Relaxed point defects in Ag2MgGeO4 (I-4)

Each is one defect in a periodic cell, named by the atoms that it adds and removes. Nearby atoms may have rearranged, and its site needn't be the most stable one. Unless it was free, the lattice is the bulk crystal's, which may come from another functional.

O in place of one Ag atom (Ag15Ge8Mg8O33, charge -3), loosely relaxed in r2SCAN:
64
Lattice="-10.1109 0 0 0 -10.1109 0 -5.0554 -5.0554 8.5951" pbc="T T T"
Mg -2.476 -7.49 0.005
Ag -10.115 -5.044 0.09
Ag -4.985 -4.922 0.217
O -1.872 -0.854 0.351
O -3.331 -8.857 1.011
O -8.417 -8.85 1.006
O -6.754 -1.124 1.032
O -6.746 -6.185 1.201
O -1.673 -6.208 1.203
O -8.353 -3.843 1.218
O -3.206 -3.837 1.194
Ge -2.36 -10.229 1.91
Ag -4.919 -7.6 1.945
Ge -7.583 -10.011 2.032
Ag -9.966 -7.49 2.006
Ag -10.052 -2.72 2.001
Ge -7.547 -5.032 2.275
Ge -2.482 -5.048 2.275
Ag -5.023 -2.536 2.305
O -3.91 -10.762 2.717
O -11.51 -11.576 2.858
O -11.438 -9.046 2.855
O -6.421 -9.113 3.047
O -8.65 -10.849 3.155
O -3.792 -5.828 3.184
O -8.706 -5.841 3.328
O -6.364 -4.156 3.267
O -11.428 -4.382 3.388
Mg -10.347 -10.3 3.959
Mg -5.032 -10.004 4.058
Ag -2.498 -7.627 4.089
Ag -7.718 -12.554 4.316
Ag -2.707 -12.611 4.254
Mg -5.038 -5.016 4.416
Ag -7.63 -7.693 4.485
Mg -10.073 -5.106 4.509
O -5.784 -11.349 5.248
O -9.5 -8.905 5.198
O -4.243 -8.727 5.284
O -5.918 -6.39 5.45
O -10.889 -11.392 5.53
O -11.037 -6.469 5.502
O -4.156 -3.636 5.468
O -9.225 -3.716 5.6
Ag -12.677 -10.1 6.009
Ag -7.665 -10.146 6.095
Ge -5.018 -12.484 6.391
Ge -10.239 -7.797 6.369
Ge -5.029 -7.587 6.412
Ge -10.074 -12.565 6.543
Ag -12.579 -5.042 6.806
Ag -7.585 -5.004 6.898
O -6.267 -13.213 7.349
O -13.943 -11.64 7.42
O -6.191 -8.543 7.364
O -8.991 -7.088 7.381
O -13.899 -6.83 7.391
O -8.9 -11.663 7.528
O -11.393 -8.61 7.455
O -11.269 -13.397 7.556
Mg -7.516 -7.662 8.492
Mg -12.646 -12.51 8.58
Mg -12.614 -7.603 8.587
Ag -9.942 -5.196 8.585

O in place of one Ag atom (Ag15Ge8Mg8O33, charge -2, atomic moments summing to 0.9 μB), loosely relaxed in r2SCAN:
64
Lattice="-10.1109 0 0 0 -10.1109 0 -5.0554 -5.0554 8.5951" pbc="T T T"
Mg -2.492 -7.531 0.022
Ag -10.124 -5.074 0.093
Ag -4.984 -4.969 0.184
O -1.823 -0.87 0.43
O -8.418 -8.872 0.999
O -6.721 -1.137 1.023
O -3.365 -8.9 1.069
O -6.758 -6.194 1.19
O -1.702 -6.209 1.209
O -8.348 -3.844 1.172
O -3.248 -3.808 1.213
Ge -2.361 -10.208 1.95
Ag -10.002 -2.673 1.942
Ge -7.586 -10.039 2.015
Ag -4.957 -7.573 1.973
Ag -9.965 -7.51 2.025
Ag -5.092 -2.52 2.208
Ge -7.556 -5.027 2.252
Ge -2.516 -5.042 2.266
O -11.473 -11.616 2.858
O -3.798 -10.842 2.907
O -11.43 -9.07 2.906
O -6.417 -9.168 3.041
O -8.684 -10.908 3.091
O -3.799 -5.841 3.192
O -8.748 -5.825 3.279
O -6.382 -4.159 3.256
O -11.496 -4.298 3.39
Mg -10.303 -10.285 4.001
Mg -5.05 -10.009 4.109
Ag -2.5 -7.622 4.142
Ag -2.687 -12.56 4.169
Ag -7.709 -12.543 4.363
Ag -7.595 -7.656 4.422
Mg -5.053 -5.008 4.405
Mg -10.098 -5.071 4.465
O -9.443 -8.901 5.211
O -5.814 -11.36 5.276
O -4.25 -8.725 5.31
O -4.138 -3.584 5.394
O -10.936 -11.407 5.517
O -11.013 -6.456 5.47
O -5.916 -6.376 5.468
O -9.244 -3.708 5.57
Ag -12.673 -10.061 6.074
Ag -7.649 -10.118 6.141
Ge -10.186 -7.756 6.347
Ge -5.03 -12.504 6.395
Ge -5.035 -7.579 6.431
Ge -10.093 -12.578 6.528
Ag -12.619 -5.045 6.795
Ag -7.54 -5.04 6.918
O -8.932 -7.009 7.337
O -6.265 -13.265 7.359
O -13.953 -11.658 7.412
O -11.321 -8.574 7.445
O -6.19 -8.531 7.394
O -13.899 -6.822 7.406
O -11.291 -13.417 7.531
O -8.913 -11.704 7.529
Mg -7.525 -7.657 8.505
Ag -9.966 -5.16 8.53
Mg -12.657 -12.526 8.575
Mg -12.582 -7.608 8.556

O in place of one Mg atom (Ag16Ge8Mg7O33, charge +2, atomic moments summing to 1.9 μB), loosely relaxed in r2SCAN:
64
Lattice="-10.1109 0 0 0 -10.1109 0 -5.0554 -5.0554 8.5951" pbc="T T T"
Mg -2.452 -7.591 0.107
Ag -10.154 -5.078 0.097
Ag -5.061 -4.994 0.212
O -6.702 -1.123 0.902
O -3.445 -9.001 1.026
O -8.478 -8.864 1.042
O -6.784 -6.246 1.138
O -1.664 -1.227 1.109
O -8.49 -3.849 1.187
O -3.311 -3.85 1.17
O -1.646 -6.276 1.297
Ge -7.598 -10.108 1.953
Ge -2.55 -10.139 2.072
Ag -5.018 -7.554 2.089
Ag -5.126 -2.513 2.079
Ge -7.631 -5.059 2.151
Ge -2.493 -5.021 2.219
Ag -10.204 -2.44 2.43
Ag -10.031 -7.73 2.5
O -8.756 -11.079 2.887
O -11.523 -9.171 3.032
O -3.701 -10.971 3.141
O -6.451 -9.325 3.061
O -8.811 -5.942 3.17
O -3.701 -5.833 3.244
O -6.448 -4.234 3.195
O -11.422 -4.142 3.237
Ag -2.622 -7.668 4.02
Ag -7.559 -2.401 4.001
Ag -7.429 -7.576 4.073
Mg -5.107 -10.137 4.205
Ag -12.659 -12.561 4.338
Mg -5.084 -5.023 4.337
Mg -10.092 -5.054 4.371
O -9.912 -10.166 4.957
O -5.948 -11.505 5.319
O -4.285 -8.713 5.263
O -10.913 -6.584 5.285
O -5.979 -6.365 5.425
O -4.191 -3.704 5.44
O -9.253 -3.57 5.356
O -10.809 -11.06 5.709
O -9.249 -9.18 5.793
Ge -5.093 -12.637 6.403
Ag -12.842 -10.067 6.393
Ge -10.225 -7.709 6.449
Ge -5.067 -7.556 6.367
Ge -9.961 -12.542 6.496
Ag -12.571 -5.049 6.583
Ag -7.643 -5.047 6.623
Ag -7.331 -10.21 6.76
O -11.342 -13.301 7.294
O -8.913 -6.913 7.328
O -13.943 -6.744 7.345
O -6.274 -13.459 7.44
O -14.056 -11.733 7.415
O -11.406 -8.51 7.467
O -6.173 -8.415 7.455
O -8.83 -11.763 7.585
Ag -10.087 -5.058 8.349
Mg -12.684 -12.565 8.516
Ag -5.081 -5.088 8.472
Mg -12.718 -7.613 8.582
Mg -7.562 -7.615 8.557

O in place of one Mg atom (Ag16Ge8Mg7O33, charge -2), loosely relaxed in r2SCAN:
64
Lattice="-10.1109 0 0 0 -10.1109 0 -5.0554 -5.0554 8.5951" pbc="T T T"
Ag -10.016 -4.996 0.111
Mg -7.599 -7.615 0.151
Ag -10.08 -10.263 0.32
Mg -2.445 -7.758 0.357
O -1.732 -6.041 0.936
O -3.431 -3.793 1.02
O -1.85 -1.298 1.033
O -3.666 -9.15 1.115
O -8.296 -3.891 1.075
O -6.795 -1.21 1.086
O -6.668 -6.275 1.225
O -8.397 -9.002 1.262
Ag -5.102 -2.522 1.797
Ge -2.519 -4.931 2.028
Ge -2.808 -10.357 2.079
O -1.433 -8.237 2.23
Ge -7.446 -4.984 2.158
Ge -7.543 -10.203 2.255
Ag -5.017 -7.596 2.303
Ag -9.654 -7.379 2.593
Ag -10.23 -2.174 2.696
O -11.702 -9.474 3.078
O -3.684 -5.744 3.091
O -11.443 -4.097 3.075
O -6.262 -4.111 3.145
O -6.276 -9.386 3.199
O -3.807 -11.212 3.258
O -8.579 -5.665 3.341
O -8.559 -11.101 3.359
Ag -2.689 -7.486 4.267
Mg -10.145 -4.966 4.253
Mg -4.988 -4.989 4.294
Mg -5.07 -10.276 4.42
Ag -7.476 -7.715 4.474
Ag -7.595 -2.766 4.522
Ag -12.566 -12.657 4.619
O -9.351 -8.727 5.15
O -5.744 -6.47 5.295
O -11.01 -6.365 5.296
O -4.135 -8.877 5.432
O -4.268 -3.717 5.547
O -10.86 -11.53 5.627
O -5.961 -11.499 5.628
O -9.355 -3.832 5.594
Ag -8.068 -10.362 5.968
Ag -12.45 -10.103 6.063
Ge -10.114 -7.59 6.233
Ge -4.993 -7.642 6.407
Ag -12.607 -5.048 6.447
Ag -7.449 -5.038 6.474
Ge -5.096 -12.68 6.639
Ge -10.112 -12.741 6.662
O -8.847 -6.777 7.203
O -6.21 -8.479 7.35
O -11.234 -8.354 7.388
O -13.961 -6.76 7.428
O -11.347 -13.568 7.643
O -6.24 -13.598 7.639
O -13.981 -11.864 7.603
O -8.884 -12.016 7.713
Ag -10.081 -10.138 8.301
Mg -7.592 -7.665 8.387
Ag -10.164 -5.333 8.386
Mg -12.617 -7.602 8.528

O in place of one Mg atom (Ag16Ge8Mg7O33, charge +1, atomic moments summing to 1 μB), loosely relaxed in r2SCAN:
64
Lattice="-10.1109 0 0 0 -10.1109 0 -5.0554 -5.0554 8.5951" pbc="T T T"
Mg -2.453 -7.591 0.108
Ag -10.148 -5.072 0.112
Ag -5.064 -4.996 0.199
O -6.678 -1.132 0.886
O -3.467 -8.986 1.015
O -8.436 -8.887 0.999
O -6.78 -6.25 1.145
O -1.714 -1.202 1.075
O -8.465 -3.856 1.173
O -3.319 -3.852 1.185
O -1.658 -6.265 1.285
Ge -7.59 -10.126 1.942
Ge -2.565 -10.117 2.069
Ag -5.012 -7.549 2.108
Ag -5.132 -2.514 2.08
Ge -7.614 -5.051 2.156
Ge -2.504 -5.03 2.229
Ag -10.247 -2.437 2.438
Ag -10.008 -7.728 2.482
O -8.756 -11.078 2.857
O -6.443 -9.333 3.047
O -11.534 -9.175 3.02
O -3.718 -10.965 3.129
O -8.783 -5.913 3.196
O -3.718 -5.839 3.243
O -6.418 -4.234 3.187
O -11.445 -4.164 3.265
Ag -7.572 -2.404 4.004
Ag -2.614 -7.668 4.077
Ag -7.436 -7.597 4.058
Mg -5.114 -10.139 4.203
Ag -2.552 -12.536 4.332
Mg -5.082 -5.026 4.348
Mg -10.086 -5.049 4.368
O -9.897 -10.17 4.947
O -5.917 -11.514 5.318
O -4.327 -8.728 5.289
O -10.907 -6.569 5.299
O -5.986 -6.364 5.431
O -9.251 -3.575 5.368
O -4.181 -3.712 5.451
O -10.804 -11.059 5.701
O -9.242 -9.176 5.786
Ge -5.082 -12.64 6.413
Ag -12.85 -10.067 6.355
Ge -10.225 -7.717 6.444
Ge -5.083 -7.553 6.387
Ge -9.958 -12.533 6.494
Ag -12.556 -5.054 6.555
Ag -7.645 -5.05 6.627
Ag -7.298 -10.233 6.748
O -11.341 -13.29 7.287
O -8.923 -6.921 7.334
O -13.944 -6.739 7.345
O -6.272 -13.457 7.444
O -14.046 -11.738 7.425
O -11.412 -8.513 7.458
O -6.182 -8.396 7.486
O -8.836 -11.761 7.595
Ag -10.09 -5.049 8.33
Mg -12.67 -12.561 8.517
Ag -5.084 -5.092 8.523
Mg -12.715 -7.609 8.578
Mg -7.582 -7.619 8.566

O in place of one Mg atom (Ag16Ge8Mg7O33, charge -1, atomic moments summing to 0.9 μB), loosely relaxed in r2SCAN:
64
Lattice="-10.1109 0 0 0 -10.1109 0 -5.0554 -5.0554 8.5951" pbc="T T T"
Mg -7.574 -7.619 0.099
Mg -2.497 -7.728 0.238
Ag -10.067 -0.141 0.228
Ag -10.056 -5.04 0.298
O -1.764 -6.081 0.958
O -8.266 -3.933 1.036
O -3.675 -9.069 1.129
O -3.464 -3.806 1.059
O -6.75 -1.178 1.098
O -1.865 -1.245 1.063
O -6.638 -6.301 1.195
O -8.372 -8.966 1.265
Ag -5.096 -2.496 1.883
Ge -2.854 -10.314 2.069
O -1.288 -8.334 2.124
Ge -7.42 -5.022 2.134
Ge -2.54 -4.946 2.05
Ge -7.525 -10.18 2.259
Ag -5.058 -7.583 2.363
Ag -9.572 -7.47 2.584
Ag -10.239 -2.174 2.671
O -11.411 -4.11 3.025
O -11.77 -9.344 3.083
O -6.246 -4.167 3.141
O -6.302 -9.356 3.249
O -3.642 -5.786 3.153
O -8.583 -11.082 3.321
O -3.801 -11.126 3.304
O -8.581 -5.718 3.292
Mg -10.127 -4.968 4.222
Ag -2.733 -7.549 4.335
Mg -4.977 -5.015 4.328
Ag -7.573 -2.75 4.438
Mg -5.096 -10.243 4.475
Ag -12.597 -12.699 4.555
Ag -7.45 -7.666 4.656
O -9.371 -8.646 5.029
O -11.026 -6.361 5.243
O -5.702 -6.502 5.352
O -10.88 -11.548 5.534
O -4.135 -8.909 5.544
O -9.322 -3.839 5.549
O -4.268 -3.708 5.549
O -5.995 -11.503 5.629
Ag -8.196 -10.382 5.856
Ag -12.483 -10.211 6.199
Ge -10.133 -7.575 6.2
Ag -12.605 -5.049 6.425
Ge -4.969 -7.654 6.504
Ag -7.467 -5.041 6.46
Ge -10.119 -12.742 6.579
Ge -5.105 -12.668 6.63
O -8.855 -6.808 7.194
O -11.243 -8.36 7.34
O -6.159 -8.46 7.503
O -13.914 -6.734 7.466
O -11.329 -13.572 7.587
O -6.242 -13.604 7.625
O -8.896 -11.975 7.61
O -14.01 -11.844 7.621
Ag -10.103 -10.133 8.294
Mg -7.614 -7.653 8.441
Ag -10.128 -5.304 8.36
Mg -12.568 -7.594 8.549

O in place of one Ge atom (Ag16Ge7Mg8O33, charge +2), loosely relaxed in r2SCAN:
64
Lattice="-10.1109 0 0 0 -10.1109 0 -5.0554 -5.0554 8.5951" pbc="T T T"
Mg -2.62 -7.531 0.037
Mg -7.494 -7.538 0.081
Mg -7.668 -2.418 0.055
Ag -10.061 -10.095 0.191
Ag -10.113 -5.047 0.165
O -3.418 -8.992 1.083
O -8.34 -3.897 1.113
O -3.373 -3.829 1.065
O -1.676 -1.237 1.094
O -6.696 -1.087 1.093
O -8.372 -8.875 1.183
O -6.62 -6.179 1.164
O -1.757 -6.221 1.163
Ag -5.059 -2.494 1.742
Ag -10.081 -7.493 2.028
Ge -2.545 -10.171 2.104
Ge -2.573 -4.997 2.148
Ge -7.538 -10.067 2.209
Ge -7.542 -5.065 2.214
Ag -10.121 -2.601 2.203
Ag -5.101 -7.625 2.256
O -8.765 -10.98 3.124
O -3.721 -11.026 3.116
O -11.488 -9.296 3.148
O -8.712 -5.934 3.245
O -3.776 -5.832 3.163
O -11.474 -4.277 3.231
O -6.39 -4.135 3.197
O -6.431 -9.233 3.316
Ag -2.624 -7.589 3.863
Mg -10.126 -10.13 4.275
Mg -4.971 -10.113 4.275
Mg -5.106 -5.03 4.337
Ag -7.658 -2.624 4.341
Ag -2.545 -2.539 4.267
Mg -10.116 -5.149 4.356
Ag -7.799 -7.577 5.217
O -5.903 -6.559 5.3
O -5.79 -11.458 5.432
O -11.01 -11.443 5.448
O -4.05 -8.789 5.392
O -11.422 -6.496 5.462
O -9.346 -3.753 5.456
O -4.222 -3.765 5.525
O -9.071 -9.092 5.577
Ag -7.569 -10.413 5.991
O -10.709 -7.432 6.254
Ge -10.146 -12.64 6.447
Ge -4.97 -7.648 6.393
Ge -4.962 -12.602 6.503
Ag -12.618 -10.089 6.558
Ag -12.691 -4.952 6.768
Ag -7.242 -4.905 6.866
O -11.532 -8.169 7.116
O -8.472 -6.595 7.06
O -8.967 -11.745 7.439
O -6.135 -8.531 7.389
O -14.02 -6.676 7.438
O -11.253 -13.524 7.539
O -13.86 -11.763 7.486
O -6.192 -13.304 7.575
Ag -9.85 -5.282 8.222
Ag -10.229 -9.935 8.389
Mg -7.496 -7.632 8.455

O in place of one Ge atom (Ag16Ge7Mg8O33, charge -2), loosely relaxed in r2SCAN:
64
Lattice="-10.1109 0 0 0 -10.1109 0 -5.0554 -5.0554 8.5951" pbc="T T T"
Mg -7.617 -7.592 0.044
Mg -2.515 -7.469 0.223
Ag -5.008 -5.217 0.487
O -6.908 -1.191 0.925
O -8.401 -3.864 0.969
O -3.196 -3.804 0.997
O -8.583 -8.938 1.09
O -1.66 -1.201 1.107
O -3.318 -8.871 1.249
O -6.894 -6.302 1.289
O -1.559 -6.167 1.291
Ag -5.07 -2.498 1.727
Ge -7.638 -10.117 2.045
Ag -10.026 -2.509 1.952
Ge -2.548 -10.17 2.133
Ge -7.665 -4.969 2.153
Ge -2.434 -4.901 2.187
Ag -4.977 -7.547 2.319
Ag -9.929 -7.552 2.397
O -3.772 -11.089 3.047
O -6.423 -9.296 3.002
O -3.727 -5.663 3.112
O -6.442 -4.051 3.06
O -8.768 -10.922 3.166
O -11.386 -4.014 3.191
O -11.5 -9.459 3.292
O -8.856 -5.66 3.26
Mg -5.112 -10.156 4.1
Mg -5.179 -4.992 4.195
Ag -12.682 -12.557 4.377
Ag -7.676 -12.642 4.389
Mg -10.131 -10.271 4.391
Ag -11.825 -7.649 4.477
Mg -10.169 -4.906 4.484
Ag -8.161 -7.337 4.905
O -4.207 -8.82 5.138
O -5.912 -6.53 5.084
O -5.888 -11.383 5.379
O -4.463 -3.686 5.445
O -10.958 -11.554 5.562
O -11.206 -6.045 5.63
O -9.224 -3.635 5.593
O -9.453 -9.076 5.821
Ag -12.865 -4.859 5.97
Ag -12.734 -10.08 6.094
Ge -5.052 -7.639 6.148
Ge -5.064 -12.497 6.477
Ag -7.552 -10.233 6.516
Ge -10.099 -12.652 6.672
O -10.093 -8.293 6.897
Ag -7.3 -4.752 6.976
O -8.43 -6.438 7.081
O -13.961 -6.876 7.207
O -6.198 -8.436 7.262
O -13.888 -11.736 7.412
O -11.259 -8.972 7.499
O -11.222 -13.498 7.723
O -6.177 -13.193 7.65
O -8.914 -11.755 7.653
Ag -10.243 -5.664 7.962
Mg -12.588 -7.666 8.316
Mg -7.521 -7.505 8.376
Ag -15.04 -5.268 8.439
Ag -5.152 -10.055 8.52

O in place of one Ge atom (Ag16Ge7Mg8O33, charge +1, atomic moments summing to 0.9 μB), loosely relaxed in r2SCAN:
64
Lattice="-10.1109 0 0 0 -10.1109 0 -5.0554 -5.0554 8.5951" pbc="T T T"
Mg -2.61 -7.532 0.038
Mg -7.672 -2.401 0.023
Mg -7.493 -7.536 0.101
Ag -10.094 -5.049 0.14
Ag -10.064 -10.089 0.175
O -3.394 -8.987 1.086
O -8.325 -3.874 1.099
O -3.361 -3.832 1.052
O -1.665 -1.254 1.1
O -6.714 -1.092 1.096
O -8.374 -8.873 1.206
O -6.616 -6.158 1.151
O -1.745 -6.22 1.152
Ag -5.063 -2.515 1.802
Ge -2.526 -10.174 2.097
Ag -10.102 -7.509 2.07
Ge -2.567 -4.999 2.138
Ge -7.544 -10.079 2.22
Ag -5.101 -7.653 2.238
Ge -7.539 -5.048 2.199
Ag -10.109 -2.604 2.191
O -8.765 -10.995 3.141
O -3.712 -11.018 3.109
O -11.455 -9.322 3.137
O -3.779 -5.821 3.138
O -8.721 -5.911 3.22
O -11.466 -4.271 3.213
O -6.39 -4.137 3.199
O -6.434 -9.263 3.325
Ag -2.635 -7.612 3.899
Mg -10.129 -10.165 4.293
Mg -4.966 -10.12 4.271
Mg -10.117 -5.135 4.347
Mg -5.099 -5.041 4.325
Ag -7.655 -2.619 4.348
Ag -2.567 -2.558 4.274
Ag -7.854 -7.549 5.192
O -5.9 -6.548 5.285
O -11.012 -11.482 5.448
O -5.773 -11.455 5.442
O -4.071 -8.795 5.393
O -11.406 -6.444 5.46
O -9.344 -3.766 5.468
O -4.238 -3.771 5.524
O -9.092 -9.139 5.607
Ag -7.544 -10.382 6.024
O -10.702 -7.395 6.234
Ge -5.008 -7.653 6.38
Ge -10.135 -12.651 6.461
Ge -4.955 -12.606 6.512
Ag -12.612 -10.096 6.511
Ag -12.701 -4.918 6.761
Ag -7.267 -4.879 6.843
O -11.519 -8.117 7.109
O -8.469 -6.582 7.109
O -8.931 -11.736 7.413
O -6.163 -8.571 7.369
O -14.057 -6.695 7.435
O -13.856 -11.778 7.502
O -11.229 -13.497 7.583
O -6.186 -13.296 7.582
Ag -10.215 -9.904 8.337
Ag -9.899 -5.306 8.289
Mg -7.486 -7.634 8.455

O in place of one Ge atom (Ag16Ge7Mg8O33, charge -1, atomic moments summing to 0.9 μB), relaxed in r2SCAN:
64
Lattice="-10.1109 0 0 0 -10.1109 0 -5.0554 -5.0554 8.5951" pbc="T T T"
Mg -7.576 -7.617 0.032
Mg -2.538 -7.508 0.152
Ag -5.016 -5.188 0.401
O -8.392 -3.888 1.037
O -3.243 -3.827 1.05
O -6.817 -1.192 0.995
O -8.525 -8.941 1.102
O -3.373 -8.924 1.143
O -1.638 -1.181 1.119
O -6.841 -6.31 1.252
O -1.608 -6.212 1.253
Ag -5.086 -2.519 1.849
Ag -10.003 -2.482 1.981
Ge -7.589 -10.107 2.078
Ge -2.56 -10.14 2.111
Ge -7.646 -5.036 2.173
Ge -2.454 -4.958 2.188
Ag -4.964 -7.567 2.293
Ag -10.013 -7.599 2.368
O -3.766 -11.04 3.066
O -6.417 -9.251 3.067
O -11.38 -4.052 3.144
O -6.439 -4.135 3.11
O -8.761 -10.889 3.18
O -11.519 -9.37 3.242
O -8.84 -5.782 3.25
O -3.692 -5.749 3.168
Mg -5.091 -10.112 4.155
Mg -5.146 -5.037 4.226
Ag -7.603 -12.596 4.321
Ag -2.583 -12.59 4.302
Mg -10.174 -10.235 4.34
Ag -12.055 -7.529 4.444
Mg -10.126 -4.884 4.408
Ag -8.11 -7.373 4.941
O -4.165 -8.752 5.177
O -5.916 -6.466 5.264
O -5.89 -11.34 5.428
O -4.456 -3.666 5.416
O -10.968 -11.566 5.491
O -9.164 -3.639 5.545
O -11.173 -5.948 5.618
O -9.547 -9.069 5.835
Ag -12.864 -4.811 6.02
Ag -12.77 -10.163 6.129
Ge -5.009 -7.622 6.249
Ge -5.082 -12.51 6.476
Ge -10.068 -12.637 6.587
Ag -7.563 -10.134 6.582
O -10.353 -8.201 6.659
Ag -7.305 -4.884 6.893
O -8.487 -6.574 7.177
O -6.149 -8.449 7.344
O -13.918 -6.847 7.295
O -13.903 -11.79 7.441
O -11.295 -8.935 7.477
O -6.21 -13.279 7.595
O -8.903 -11.735 7.579
O -11.184 -13.502 7.655
Ag -10.2 -5.478 7.695
Mg -12.584 -7.655 8.433
Mg -7.473 -7.556 8.482
Ag -15.031 -5.2 8.461
Ag -5.09 -10.109 8.591

Ag in place of one O atom (Ag17Ge8Mg8O31, charge +1), loosely relaxed in r2SCAN:
64
Lattice="-10.1109 0 0 0 -10.1109 0 -5.0554 -5.0554 8.5951" pbc="T T T"
Ag -10.068 -4.922 0.016
Mg -2.528 -2.642 0.044
Mg -7.508 -7.514 0.086
Mg -7.523 -2.611 0.064
Ag -5.088 -5.037 0.165
O -3.399 -8.845 0.972
O -6.707 -1.159 1.047
O -8.421 -8.896 1.142
O -1.707 -1.186 1.054
O -1.719 -6.236 1.164
O -6.713 -6.264 1.33
O -8.341 -3.913 1.256
O -3.359 -3.906 1.251
Ag -10.155 -7.592 1.446
Ag -10.192 -2.674 1.887
Ge -2.611 -10.068 1.97
Ge -7.593 -10.16 2.091
Ag -4.924 -7.534 2.154
Ge -7.556 -5.071 2.344
Ge -2.509 -5.084 2.265
Ag -5.16 -2.57 2.263
O -8.796 -11.077 3.022
O -3.778 -10.892 3.022
O -11.512 -9.321 3.054
O -6.446 -9.352 3.171
O -11.419 -4.214 3.24
O -3.645 -5.927 3.334
O -8.749 -5.91 3.357
O -6.369 -4.225 3.353
Mg -10.429 -10.666 3.888
Ag -9.586 -8.122 4.044
Ag -2.731 -2.523 4.108
Ag -7.042 -7.523 4.232
Mg -5.034 -10.099 4.273
Ag -12.472 -7.642 4.436
Mg -10.102 -5 4.428
Mg -4.973 -5.027 4.444
Ag -7.53 -12.467 4.495
O -11.118 -11.521 5.412
O -5.776 -11.424 5.442
O -4.245 -8.698 5.362
O -9.244 -3.62 5.477
O -10.937 -6.308 5.643
O -5.849 -6.287 5.644
O -4.111 -3.713 5.591
Ag -8.215 -9.621 6.043
Ge -4.983 -12.574 6.511
Ge -10.12 -12.543 6.461
Ag -12.68 -10.063 6.47
Ge -10.061 -7.675 6.472
Ge -5.091 -7.651 6.514
Ag -12.655 -5.092 6.633
Ag -7.636 -5.023 6.619
O -8.9 -11.546 7.298
O -6.371 -8.56 7.36
O -6.214 -13.362 7.526
O -11.289 -8.5 7.469
O -11.188 -13.351 7.61
O -13.934 -11.745 7.573
O -8.943 -6.843 7.581
O -14.057 -6.929 7.654
Ag -10.109 -5.083 8.304
Ag -5.067 -5.07 8.382
Mg -7.657 -12.474 8.478

Ag in place of one O atom (Ag17Ge8Mg8O31, charge +3), loosely relaxed in r2SCAN:
64
Lattice="-10.1109 0 0 0 -10.1109 0 -5.0554 -5.0554 8.5951" pbc="T T T"
Mg -7.48 -7.618 0.094
Mg -7.548 -2.608 0.122
Ag -5.003 -10.193 0.176
Ag -5.138 -5.103 0.184
O -1.705 -6.164 1.024
O -3.375 -3.818 1.035
O -3.344 -8.856 1.129
O -1.704 -1.161 1.106
O -8.428 -8.916 1.223
O -8.374 -3.961 1.24
O -6.749 -1.181 1.176
Ag -10.113 -7.49 1.33
O -6.727 -6.321 1.315
Ag -10.115 -2.571 1.815
Ge -2.563 -10.093 2.116
Ge -2.502 -4.966 2.068
Ge -7.613 -10.144 2.218
Ag -5.011 -7.614 2.198
Ag -5.065 -2.601 2.172
Ge -7.563 -5.116 2.311
O -3.767 -10.926 3.105
O -3.662 -5.776 3.129
O -11.416 -4.106 3.06
O -8.77 -11.07 3.181
O -11.486 -9.391 3.276
O -6.476 -9.314 3.308
O -6.391 -4.235 3.293
O -8.751 -5.94 3.386
Ag -9.906 -7.937 3.937
Mg -10.425 -10.81 4.009
Ag -2.771 -7.607 4.036
Ag -2.664 -2.558 4.169
Mg -5.033 -10.134 4.34
Ag -7.275 -7.535 4.318
Mg -4.946 -4.986 4.34
Mg -10.151 -4.894 4.277
Ag -7.453 -12.583 4.419
O -4.167 -8.778 5.431
O -11.1 -6.267 5.373
O -9.291 -3.638 5.437
O -5.807 -11.41 5.549
O -5.752 -6.329 5.477
O -4.143 -3.69 5.523
O -11.136 -11.533 5.583
Ag -7.475 -4.888 6.261
Ge -10.142 -12.652 6.53
Ge -4.996 -12.627 6.538
Ag -12.737 -10.137 6.507
Ag -7.592 -10.102 6.533
Ge -4.988 -7.593 6.459
Ge -10.298 -7.272 6.579
Ag -12.719 -5.009 6.704
O -6.304 -8.419 7.34
O -8.818 -6.674 7.261
O -8.948 -11.684 7.422
O -6.222 -13.45 7.53
O -11.253 -8.418 7.457
O -11.197 -13.559 7.619
O -13.946 -11.853 7.641
O -13.943 -6.857 7.577
Mg -7.64 -12.584 8.537
Ag -15.097 -9.96 8.49
Mg -7.578 -7.541 8.524
Ag -5.036 -5.095 8.524

Ag in place of one Mg atom (Ag17Ge8Mg7O32, charge -1), relaxed in r2SCAN:
64
Lattice="-10.1109 0 0 0 -10.1109 0 -5.0554 -5.0554 8.5951" pbc="T T T"
Ag -5.357 -10.036 0.001
Ag -10.165 -10.066 0.125
Mg -7.616 -2.506 0.137
Mg -2.533 -2.525 0.109
O -3.495 -8.991 0.901
O -1.788 -6.268 0.982
O -8.308 -8.937 1.05
O -6.737 -6.254 1.054
O -8.457 -3.901 1.173
O -3.427 -3.897 1.165
O -1.696 -1.187 1.226
O -6.721 -1.228 1.287
Ag -10.068 -7.565 1.856
Ge -2.635 -10.04 2.048
Ag -5.059 -7.621 2.006
Ge -7.582 -5.113 2.116
Ge -2.565 -5.137 2.099
Ge -7.564 -10.067 2.208
Ag -5.03 -2.568 2.321
Ag -10.169 -2.43 2.549
O -11.69 -8.905 2.868
O -8.762 -5.997 3.105
O -3.713 -5.996 3.149
O -11.442 -4.356 3.109
O -8.782 -10.863 3.191
O -3.763 -10.838 3.156
O -6.401 -9.187 3.228
O -6.404 -4.334 3.19
Ag -2.608 -2.568 4.138
Ag -7.606 -2.513 4.087
Mg -10.083 -5.152 4.243
Mg -5.063 -10.051 4.341
Ag -10.233 -9.391 4.339
Mg -5.04 -5.159 4.288
Ag -7.691 -7.574 4.406
Ag -12.639 -7.547 4.546
O -11.013 -11.562 5.224
O -5.859 -11.52 5.334
O -9.243 -3.78 5.326
O -4.2 -3.786 5.37
O -10.809 -6.435 5.499
O -5.852 -6.444 5.484
O -4.219 -8.813 5.582
O -8.979 -8.738 5.966
Ge -10.129 -12.669 6.266
Ag -12.4 -10.067 6.273
Ag -7.604 -5.122 6.345
Ge -5.026 -12.692 6.376
Ag -12.632 -5.149 6.444
Ag -7.36 -10.238 6.546
Ge -5.043 -7.586 6.571
Ge -10.024 -7.501 6.689
O -11.336 -13.478 7.298
O -8.957 -11.862 7.329
O -6.227 -13.51 7.394
O -13.955 -11.826 7.372
O -6.213 -8.39 7.619
O -11.287 -8.321 7.625
O -13.972 -6.713 7.566
O -8.919 -6.573 7.713
Ag -10.101 -10.183 8.397
Mg -7.632 -12.7 8.464
Mg -12.598 -12.637 8.489
Ag -15.112 -10.211 8.567
